Relaxed structures from a DFT study of gaseous MoEtCl3; name: trichloro(ethyl)molybdenum

They can include metastable forms and fragments. An ion may have rearranged or come apart. Learned potentials proposed many of the starting structures.

The neutral form of MoEtCl3 (2 C, 3 Cl, 5 H and 1 Mo atoms, triplet), relaxed in ωB97X-D3(BJ):
11
pbc="F F F"
Mo -0.385 0.418 1.435
C 0.459 0.086 -1.392
C -0.059 -0.751 -0.225
H -0.261 0.855 -1.681
H 0.64 -0.545 -2.268
H 1.401 0.58 -1.142
H -1.013 -1.24 -0.458
H 0.653 -1.53 0.075
Cl -1.932 1.904 0.79
Cl -1.135 -1.049 2.95
Cl 1.632 1.27 1.916

The cation of MoEtCl3 (2 C, 3 Cl, 5 H and 1 Mo atoms, charge +1, doublet), relaxed in ωB97X-D3(BJ):
11
pbc="F F F"
Mo -0.583 -1.11 0.091
C 0.91 0.833 0.249
C -0.365 0.779 -0.578
H 1.794 0.96 -0.373
H 0.846 1.572 1.046
H 1.148 -0.113 0.815
H -0.226 0.818 -1.66
H -1.171 1.434 -0.245
Cl 0.998 -2.441 -0.614
Cl -2.427 -1.524 -0.976
Cl -0.925 -1.209 2.246

The anion of MoEtCl3 (2 C, 3 Cl, 5 H and 1 Mo atoms, charge -1, quartet), relaxed in ωB97X-D3(BJ):
11
pbc="F F F"
Mo -0.233 0.644 1.497
C 0.373 -0.194 -1.386
C -0.01 -0.783 -0.03
H -0.4 0.498 -1.734
H 0.499 -0.969 -2.155
H 1.305 0.372 -1.317
H -0.931 -1.373 -0.096
H 0.778 -1.463 0.336
Cl -1.646 2.336 0.749
Cl -1.663 -0.728 2.842
Cl 1.927 1.661 1.293
